Relaxed structures from a DFT study of CO adsorbed on hydroxylated β-Ga2O3(010), with 5.8 terminal OH and 5.8 bridging OH per nm²

They can include metastable forms and reference structures, such as a clean host or a free molecule. Learned potentials proposed many of the starting structures, and made any amorphous part.

A slab (CGa48H32O89), relaxed in r2SCAN+rVV10 with the first 64 atoms held:
170
Lattice="11.595 0 0 -2.9132 11.8541 0 0 0 29" pbc="T T F"
H 0.086 2.013 5
H 5.877 2.017 5.003
H 3.481 5.823 5.08
H 9.279 5.826 5.08
H 0.776 6.104 5.14
H 6.575 6.106 5.142
H 3.143 9.469 5.338
H 8.938 9.467 5.337
O 2.661 6.245 5.365
O 8.458 6.245 5.366
O -0.102 5.953 5.536
O 5.697 5.956 5.538
O 2.764 10.25 5.752
O 8.56 10.249 5.751
O -0.211 1.915 5.909
O 5.583 1.913 5.912
H -0.789 7.461 6.334
H 5.008 7.463 6.335
H 4.661 0.448 6.402
H 10.461 0.448 6.402
H -1.98 11.414 6.382
H 3.818 11.414 6.382
H 4.384 3.201 6.571
H 10.173 3.206 6.567
Ga 0.117 4.928 7.009
Ga 5.914 4.929 7.009
Ga 2.827 6.977 6.999
Ga 8.624 6.977 7
O 1.466 0.061 7.066
O 7.263 0.061 7.067
O -1.32 7.886 7.054
O 4.476 7.888 7.054
O 1.3 11.826 7.138
O 7.098 11.827 7.137
O 1.547 3.789 7.156
O 7.344 3.789 7.156
O 4.306 3.982 7.152
O 10.102 3.982 7.155
O 1.374 8.075 7.207
O 7.172 8.075 7.207
Ga 1.709 9.922 7.244
Ga 7.506 9.922 7.244
Ga 1.116 1.959 7.26
Ga 6.912 1.959 7.261
Ga 2.921 4.041 8.534
Ga 8.717 4.042 8.535
Ga 4.236 1.048 8.644
Ga 10.034 1.049 8.644
O 2.686 2.036 8.598
O 8.483 2.036 8.598
O 0.06 5.902 8.586
O 5.857 5.903 8.587
O 2.857 5.961 8.554
O 8.654 5.961 8.554
Ga -0.029 7.827 8.558
Ga 5.768 7.827 8.558
O 0.17 9.835 8.603
O 5.967 9.835 8.604
Ga -1.381 10.825 8.586
Ga 4.416 10.825 8.587
O 2.834 9.941 8.747
O 8.632 9.941 8.747
O 0.025 1.931 8.768
O 5.823 1.93 8.769
O 4.151 3.978 10.047
O 9.948 3.979 10.047
O -1.291 7.878 10.045
O 4.505 7.881 10.041
O 1.542 3.849 10.131
O 7.339 3.847 10.132
Ga -0.036 4.839 10.069
Ga 5.762 4.838 10.067
Ga 2.897 7.004 10.072
Ga 8.697 7.002 10.074
O 1.33 8.013 10.141
O 7.129 8.014 10.14
O 4.274 0.047 10.187
O 10.075 0.047 10.188
Ga 1.329 1.869 10.219
Ga 7.128 1.867 10.219
Ga 1.549 9.99 10.213
Ga 7.349 9.992 10.214
O -1.403 11.814 10.157
O 4.396 11.812 10.158
Ga 2.982 4.045 11.559
Ga 8.78 4.041 11.56
O 0.053 5.899 11.57
O 5.848 5.903 11.568
O 2.819 5.963 11.594
O 8.615 5.96 11.593
Ga -0.129 7.817 11.58
Ga 5.674 7.819 11.564
O 0.09 9.8 11.646
Ga 4.35 1.067 11.727
Ga 10.151 1.066 11.73
O 0.169 1.931 11.739
O 5.968 1.922 11.739
O 2.773 2.063 11.657
O 8.572 2.057 11.655
O 5.89 9.798 11.65
O 2.706 9.94 11.748
Ga -1.477 10.814 11.714
Ga 4.319 10.81 11.714
O 8.508 9.938 11.75
O 4.289 4.007 12.999
O 10.086 3.998 13.001
O -1.389 7.829 13.046
O 4.392 7.844 13.025
Ga 0.074 4.893 13.089
Ga 5.879 4.888 13.082
Ga 2.804 6.964 13.136
Ga 8.615 6.955 13.142
O 4.257 0.037 13.246
O 1.636 3.915 13.172
O 7.43 3.902 13.161
O 1.25 7.943 13.169
O 7.055 7.944 13.169
Ga 1.432 9.961 13.228
Ga 7.243 9.959 13.234
O 10.062 0.034 13.251
Ga 1.405 1.902 13.254
Ga 7.203 1.893 13.254
O -1.447 11.837 13.258
O 4.361 11.827 13.264
Ga 3.206 3.993 14.511
Ga 8.998 3.991 14.512
Ga 5.52 7.846 14.527
O 0.016 1.971 14.641
O 5.814 1.966 14.642
O 2.775 2.166 14.635
O 8.57 2.162 14.635
O 0.082 5.921 14.63
O 5.898 5.942 14.604
Ga -0.257 7.84 14.582
O 0.018 9.711 14.562
O 5.839 9.697 14.581
O 2.858 5.893 14.681
O 8.638 5.872 14.671
O 2.722 9.916 14.745
Ga 4.202 1.026 14.811
Ga 10.002 1.028 14.815
O 8.525 9.906 14.763
Ga -1.417 10.813 14.805
Ga 4.389 10.794 14.805
H -0.039 2.744 15.232
H 5.752 2.748 15.221
H -0.393 5.419 15.337
H 5.45 5.462 15.338
H 9.177 6.399 15.346
H 3.398 6.384 15.359
H 2.197 10.383 15.445
H 7.988 10.354 15.465
O 4.522 4.043 15.871
O 10.31 4.033 15.88
O -1.479 7.542 15.983
O 4.482 7.53 16.033
H -2.014 8.313 16.196
O 1.515 11.838 16.273
O 7.312 11.851 16.281
O 4.559 11.509 16.447
O -1.233 11.552 16.434
C 1.275 7.975 16.468
H 4.21 8.316 16.515
H 0.86 0.109 16.734
H 6.657 0.084 16.735
H 0.637 11.687 16.669
H 6.435 11.69 16.674
H 4.218 3.989 16.781
H 9.995 4.013 16.787
O 1.662 8.199 17.5

A slab (CGa48H32O89), relaxed in r2SCAN+rVV10 with the first 64 atoms held:
170
Lattice="11.595 0 0 -2.9132 11.8541 0 0 0 29" pbc="T T F"
H 0.086 2.013 5
H 5.877 2.017 5.003
H 3.481 5.823 5.08
H 9.279 5.826 5.08
H 0.776 6.104 5.14
H 6.575 6.106 5.142
H 3.143 9.469 5.338
H 8.938 9.467 5.337
O 2.661 6.245 5.365
O 8.458 6.245 5.366
O -0.102 5.953 5.536
O 5.697 5.956 5.538
O 2.764 10.25 5.752
O 8.56 10.249 5.751
O -0.211 1.915 5.909
O 5.583 1.913 5.912
H -0.789 7.461 6.334
H 5.008 7.463 6.335
H 4.661 0.448 6.402
H 10.461 0.448 6.402
H -1.98 11.414 6.382
H 3.818 11.414 6.382
H 4.384 3.201 6.571
H 10.173 3.206 6.567
Ga 0.117 4.928 7.009
Ga 5.914 4.929 7.009
Ga 2.827 6.977 6.999
Ga 8.624 6.977 7
O 1.466 0.061 7.066
O 7.263 0.061 7.067
O -1.32 7.886 7.054
O 4.476 7.888 7.054
O 1.3 11.826 7.138
O 7.098 11.827 7.137
O 1.547 3.789 7.156
O 7.344 3.789 7.156
O 4.306 3.982 7.152
O 10.102 3.982 7.155
O 1.374 8.075 7.207
O 7.172 8.075 7.207
Ga 1.709 9.922 7.244
Ga 7.506 9.922 7.244
Ga 1.116 1.959 7.26
Ga 6.912 1.959 7.261
Ga 2.921 4.041 8.534
Ga 8.717 4.042 8.535
Ga 4.236 1.048 8.644
Ga 10.034 1.049 8.644
O 2.686 2.036 8.598
O 8.483 2.036 8.598
O 0.06 5.902 8.586
O 5.857 5.903 8.587
O 2.857 5.961 8.554
O 8.654 5.961 8.554
Ga -0.029 7.827 8.558
Ga 5.768 7.827 8.558
O 0.17 9.835 8.603
O 5.967 9.835 8.604
Ga -1.381 10.825 8.586
Ga 4.416 10.825 8.587
O 2.834 9.941 8.747
O 8.632 9.941 8.747
O 0.025 1.931 8.768
O 5.823 1.93 8.769
O 9.948 3.979 10.047
O -1.294 7.88 10.039
O 4.504 7.878 10.04
O 1.543 3.848 10.136
O 7.338 3.848 10.132
O 4.148 3.979 10.054
Ga -0.034 4.836 10.067
Ga 5.76 4.838 10.069
Ga 2.897 7 10.074
Ga 8.695 7.002 10.073
O 1.33 8.013 10.137
O 7.127 8.012 10.139
O 4.276 0.048 10.187
O 10.073 0.049 10.187
Ga 1.33 1.871 10.22
Ga 7.126 1.868 10.22
Ga 1.55 9.992 10.211
Ga 7.347 9.992 10.212
O -1.401 11.815 10.156
O 4.395 11.814 10.158
Ga 2.987 4.043 11.577
Ga 8.779 4.043 11.558
O 0.046 5.903 11.566
O 5.841 5.897 11.573
O 2.812 5.961 11.594
O 8.61 5.959 11.591
Ga -0.127 7.819 11.562
Ga 5.672 7.816 11.563
O 0.09 9.799 11.645
O 5.89 9.799 11.644
Ga 4.352 1.066 11.73
Ga 10.151 1.066 11.73
O 0.172 1.924 11.742
O 5.967 1.928 11.743
O 2.775 2.061 11.659
O 8.572 2.061 11.66
O 2.71 9.934 11.742
O 8.507 9.94 11.743
Ga -1.477 10.814 11.712
Ga 4.321 10.809 11.712
O 4.266 4.016 13.035
O 10.086 4.011 12.999
O -1.415 7.843 13.018
O 4.387 7.853 13.018
Ga 0.079 4.896 13.084
Ga 5.86 4.886 13.093
Ga 2.804 6.963 13.136
Ga 8.596 6.955 13.136
O 4.269 0.022 13.242
O 10.06 0.027 13.247
O 1.629 3.91 13.183
O 7.426 3.91 13.173
O 1.245 7.945 13.159
O 7.046 7.946 13.157
Ga 1.445 9.954 13.227
Ga 7.244 9.955 13.227
Ga 1.412 1.895 13.257
Ga 7.205 1.893 13.259
O -1.44 11.827 13.264
O 4.36 11.825 13.262
Ga 8.992 3.994 14.504
Ga -0.298 7.854 14.526
Ga 5.506 7.851 14.527
O 0.015 1.97 14.642
O 5.828 1.956 14.648
O 2.798 2.146 14.615
O 8.582 2.162 14.632
Ga 3.164 4.005 14.567
O 0.11 5.957 14.608
O 5.918 5.96 14.604
O 0.041 9.698 14.583
O 5.843 9.696 14.582
O 2.875 5.915 14.68
O 8.66 5.888 14.677
O 2.74 9.886 14.738
O 8.539 9.887 14.738
Ga 4.222 1.011 14.807
Ga 10.006 1.014 14.812
Ga -1.406 10.801 14.809
Ga 4.392 10.795 14.805
H -0.127 2.795 15.148
H 5.73 2.759 15.198
H -0.351 5.483 15.337
H 5.464 5.466 15.328
H 3.408 6.428 15.358
H 9.194 6.393 15.36
H 2.207 10.301 15.458
H 8.003 10.298 15.458
O 4.583 4.037 15.845
O 10.327 4.04 15.857
O -1.346 7.517 16.022
O 4.464 7.525 16.032
O 1.519 11.839 16.279
O 7.319 11.849 16.286
H -1.737 8.296 16.428
H 4.082 8.309 16.438
O -1.255 11.546 16.438
O 4.559 11.523 16.44
C 1.67 3.772 16.643
H 0.818 0.07 16.728
H 6.652 0.093 16.724
H 0.643 11.687 16.677
H 6.442 11.688 16.679
H 10.034 3.902 16.762
H 4.361 4.042 16.779
O 1.379 3.385 17.658

A slab (CGa48H32O89), relaxed in r2SCAN+rVV10 with the first 64 atoms held:
170
Lattice="11.595 0 0 -2.9132 11.8541 0 0 0 29" pbc="T T F"
H 0.086 2.013 5
H 5.877 2.017 5.003
H 3.481 5.823 5.08
H 9.279 5.826 5.08
H 0.776 6.104 5.14
H 6.575 6.106 5.142
H 3.143 9.469 5.338
H 8.938 9.467 5.337
O 2.661 6.245 5.365
O 8.458 6.245 5.366
O -0.102 5.953 5.536
O 5.697 5.956 5.538
O 2.764 10.25 5.752
O 8.56 10.249 5.751
O -0.211 1.915 5.909
O 5.583 1.913 5.912
H -0.789 7.461 6.334
H 5.008 7.463 6.335
H 4.661 0.448 6.402
H 10.461 0.448 6.402
H -1.98 11.414 6.382
H 3.818 11.414 6.382
H 4.384 3.201 6.571
H 10.173 3.206 6.567
Ga 0.117 4.928 7.009
Ga 5.914 4.929 7.009
Ga 2.827 6.977 6.999
Ga 8.624 6.977 7
O 1.466 0.061 7.066
O 7.263 0.061 7.067
O -1.32 7.886 7.054
O 4.476 7.888 7.054
O 1.3 11.826 7.138
O 7.098 11.827 7.137
O 1.547 3.789 7.156
O 7.344 3.789 7.156
O 4.306 3.982 7.152
O 10.102 3.982 7.155
O 1.374 8.075 7.207
O 7.172 8.075 7.207
Ga 1.709 9.922 7.244
Ga 7.506 9.922 7.244
Ga 1.116 1.959 7.26
Ga 6.912 1.959 7.261
Ga 2.921 4.041 8.534
Ga 8.717 4.042 8.535
Ga 4.236 1.048 8.644
Ga 10.034 1.049 8.644
O 2.686 2.036 8.598
O 8.483 2.036 8.598
O 0.06 5.902 8.586
O 5.857 5.903 8.587
O 2.857 5.961 8.554
O 8.654 5.961 8.554
Ga -0.029 7.827 8.558
Ga 5.768 7.827 8.558
O 0.17 9.835 8.603
O 5.967 9.835 8.604
Ga -1.381 10.825 8.586
Ga 4.416 10.825 8.587
O 2.834 9.941 8.747
O 8.632 9.941 8.747
O 0.025 1.931 8.768
O 5.823 1.93 8.769
O 9.947 3.978 10.047
O -1.294 7.88 10.039
O 4.504 7.878 10.04
O 1.543 3.848 10.136
O 7.338 3.848 10.132
O 4.148 3.979 10.054
Ga -0.034 4.836 10.067
Ga 5.76 4.838 10.069
Ga 2.897 7 10.074
Ga 8.695 7.002 10.073
O 1.33 8.013 10.138
O 7.127 8.013 10.139
O 4.276 0.048 10.188
O 10.072 0.049 10.188
Ga 1.33 1.871 10.22
Ga 7.126 1.868 10.22
Ga 1.55 9.992 10.211
Ga 7.347 9.992 10.212
O -1.401 11.815 10.156
O 4.395 11.814 10.158
Ga 2.987 4.043 11.577
Ga 8.779 4.043 11.558
O 0.047 5.903 11.566
O 5.841 5.898 11.573
O 2.812 5.961 11.595
O 8.61 5.959 11.592
Ga -0.127 7.819 11.562
Ga 5.672 7.817 11.564
O 0.09 9.799 11.646
O 5.89 9.799 11.645
Ga 4.352 1.066 11.73
Ga 10.151 1.066 11.73
O 0.172 1.924 11.742
O 5.967 1.928 11.743
O 2.775 2.061 11.659
O 8.572 2.061 11.66
O 2.71 9.934 11.742
O 8.507 9.94 11.743
Ga -1.477 10.814 11.712
Ga 4.321 10.809 11.712
O 4.267 4.016 13.035
O 10.086 4.01 13
O -1.415 7.844 13.018
O 4.387 7.853 13.019
Ga 0.079 4.895 13.085
Ga 5.862 4.886 13.093
Ga 2.804 6.962 13.137
Ga 8.596 6.955 13.137
O 4.269 0.022 13.243
O 10.06 0.027 13.247
O 1.629 3.91 13.184
O 7.427 3.91 13.173
O 1.245 7.945 13.159
O 7.046 7.947 13.158
Ga 1.445 9.954 13.227
Ga 7.244 9.956 13.227
Ga 1.412 1.895 13.257
Ga 7.205 1.893 13.259
O -1.44 11.827 13.264
O 4.36 11.825 13.263
Ga 8.993 3.994 14.505
Ga -0.297 7.854 14.526
Ga 5.506 7.851 14.528
O 0.016 1.97 14.642
O 5.828 1.956 14.648
O 2.798 2.146 14.616
O 8.582 2.162 14.633
Ga 3.166 4.005 14.567
O 0.11 5.957 14.607
O 5.919 5.961 14.604
O 0.042 9.698 14.583
O 5.844 9.697 14.583
O 2.873 5.914 14.682
O 8.66 5.888 14.678
O 2.741 9.885 14.738
O 8.54 9.887 14.738
Ga 4.222 1.011 14.809
Ga 10.006 1.014 14.813
Ga -1.406 10.802 14.809
Ga 4.392 10.795 14.806
H -0.125 2.794 15.148
H 5.733 2.757 15.2
H -0.348 5.483 15.337
H 5.465 5.465 15.326
H 3.406 6.426 15.361
H 9.194 6.393 15.36
H 2.207 10.298 15.458
H 8.004 10.298 15.458
O 4.586 4.037 15.845
O 10.329 4.039 15.857
O -1.345 7.517 16.023
O 4.465 7.524 16.033
O 1.52 11.841 16.281
O 7.319 11.85 16.287
H -1.735 8.296 16.431
H 4.085 8.307 16.442
O -1.255 11.546 16.439
O 4.558 11.523 16.441
C 1.677 3.728 16.646
H 0.818 0.071 16.729
H 6.652 0.092 16.725
H 0.644 11.688 16.679
H 6.443 11.688 16.68
H 10.036 3.909 16.762
H 4.362 4.056 16.778
O 1.384 3.284 17.637

A slab (CGa48H32O89), relaxed in r2SCAN+rVV10 with the first 64 atoms held:
170
Lattice="11.595 0 0 -2.9132 11.8541 0 0 0 29" pbc="T T F"
H 0.086 2.013 5
H 5.877 2.017 5.003
H 3.481 5.823 5.08
H 9.279 5.826 5.08
H 0.776 6.104 5.14
H 6.575 6.106 5.142
H 3.143 9.469 5.338
H 8.938 9.467 5.337
O 2.661 6.245 5.365
O 8.458 6.245 5.366
O -0.102 5.953 5.536
O 5.697 5.956 5.538
O 2.764 10.25 5.752
O 8.56 10.249 5.751
O -0.211 1.915 5.909
O 5.583 1.913 5.912
H -0.789 7.461 6.334
H 5.008 7.463 6.335
H 4.661 0.448 6.402
H 10.461 0.448 6.402
H -1.98 11.414 6.382
H 3.818 11.414 6.382
H 4.384 3.201 6.571
H 10.173 3.206 6.567
Ga 0.117 4.928 7.009
Ga 5.914 4.929 7.009
Ga 2.827 6.977 6.999
Ga 8.624 6.977 7
O 1.466 0.061 7.066
O 7.263 0.061 7.067
O -1.32 7.886 7.054
O 4.476 7.888 7.054
O 1.3 11.826 7.138
O 7.098 11.827 7.137
O 1.547 3.789 7.156
O 7.344 3.789 7.156
O 4.306 3.982 7.152
O 10.102 3.982 7.155
O 1.374 8.075 7.207
O 7.172 8.075 7.207
Ga 1.709 9.922 7.244
Ga 7.506 9.922 7.244
Ga 1.116 1.959 7.26
Ga 6.912 1.959 7.261
Ga 2.921 4.041 8.534
Ga 8.717 4.042 8.535
Ga 4.236 1.048 8.644
Ga 10.034 1.049 8.644
O 2.686 2.036 8.598
O 8.483 2.036 8.598
O 0.06 5.902 8.586
O 5.857 5.903 8.587
O 2.857 5.961 8.554
O 8.654 5.961 8.554
Ga -0.029 7.827 8.558
Ga 5.768 7.827 8.558
O 0.17 9.835 8.603
O 5.967 9.835 8.604
Ga -1.381 10.825 8.586
Ga 4.416 10.825 8.587
O 2.834 9.941 8.747
O 8.632 9.941 8.747
O 0.025 1.931 8.768
O 5.823 1.93 8.769
O 4.151 3.978 10.046
O 9.948 3.979 10.047
O -1.292 7.88 10.041
O 4.507 7.879 10.045
O 1.542 3.847 10.131
O 7.34 3.849 10.131
Ga -0.035 4.837 10.067
Ga 5.762 4.839 10.069
Ga 2.9 7.002 10.074
Ga 8.694 7.004 10.073
O 1.332 8.014 10.14
O 7.127 8.014 10.142
O 4.277 0.047 10.188
O 10.072 0.047 10.186
Ga 1.33 1.867 10.219
Ga 7.127 1.869 10.219
Ga 1.552 9.992 10.214
Ga 7.346 9.99 10.213
O -1.401 11.812 10.157
O 4.395 11.814 10.158
Ga 2.983 4.041 11.559
Ga 8.779 4.045 11.559
O 0.051 5.903 11.567
O 5.85 5.9 11.57
O 2.818 5.96 11.593
O 8.617 5.963 11.594
Ga -0.123 7.819 11.564
Ga 5.669 7.817 11.579
O 0.093 9.798 11.649
O 5.888 9.8 11.646
Ga 4.354 1.066 11.73
Ga 10.148 1.067 11.726
O 0.17 1.922 11.739
O 5.967 1.931 11.739
O 2.775 2.057 11.655
O 8.571 2.064 11.657
O 2.71 9.937 11.75
O 8.504 9.94 11.748
Ga -1.478 10.811 11.713
Ga 4.321 10.814 11.714
O 4.288 3.999 13
O 10.087 4.007 12.999
O -1.405 7.844 13.025
O 4.408 7.829 13.046
Ga 0.082 4.889 13.081
Ga 5.872 4.893 13.089
Ga 2.818 6.955 13.142
Ga 8.602 6.964 13.136
O 10.055 0.037 13.246
O 1.632 3.902 13.161
O 7.434 3.916 13.171
O 1.258 7.944 13.168
O 7.048 7.943 13.169
Ga 1.446 9.959 13.234
Ga 7.23 9.961 13.228
O 4.266 0.033 13.251
Ga 1.406 1.894 13.254
Ga 7.202 1.902 13.254
O -1.436 11.827 13.262
O 4.35 11.837 13.259
Ga 3.2 3.991 14.511
Ga 9.004 3.994 14.511
Ga -0.277 7.846 14.527
O 0.016 1.966 14.641
O 5.813 1.972 14.641
O 2.772 2.163 14.634
O 8.572 2.167 14.635
O 0.101 5.943 14.604
O 5.879 5.921 14.63
Ga 5.54 7.84 14.582
O 0.042 9.697 14.58
O 5.816 9.71 14.563
O 2.841 5.872 14.671
O 8.656 5.893 14.681
O 8.52 9.917 14.744
Ga 4.205 1.028 14.814
Ga 10 1.027 14.811
O 2.728 9.905 14.763
Ga -1.408 10.795 14.804
Ga 4.381 10.813 14.805
H -0.044 2.747 15.222
H 5.757 2.746 15.231
H 5.403 5.419 15.336
H -0.347 5.461 15.338
H 3.38 6.4 15.345
H 9.198 6.384 15.358
H 7.996 10.384 15.444
H 2.191 10.354 15.464
O 4.513 4.033 15.88
O 10.32 4.043 15.871
O -1.314 7.531 16.033
O 4.318 7.54 15.982
H 3.785 8.312 16.199
O 1.516 11.85 16.279
O 7.312 11.839 16.272
O -1.237 11.511 16.446
O 4.565 11.552 16.434
C 7.077 7.97 16.47
H -1.589 8.317 16.512
H 0.862 0.087 16.734
H 6.658 0.11 16.733
H 0.639 11.688 16.673
H 6.435 11.688 16.669
H 4.198 4.013 16.786
H 10.016 3.995 16.781
O 7.475 8.187 17.5
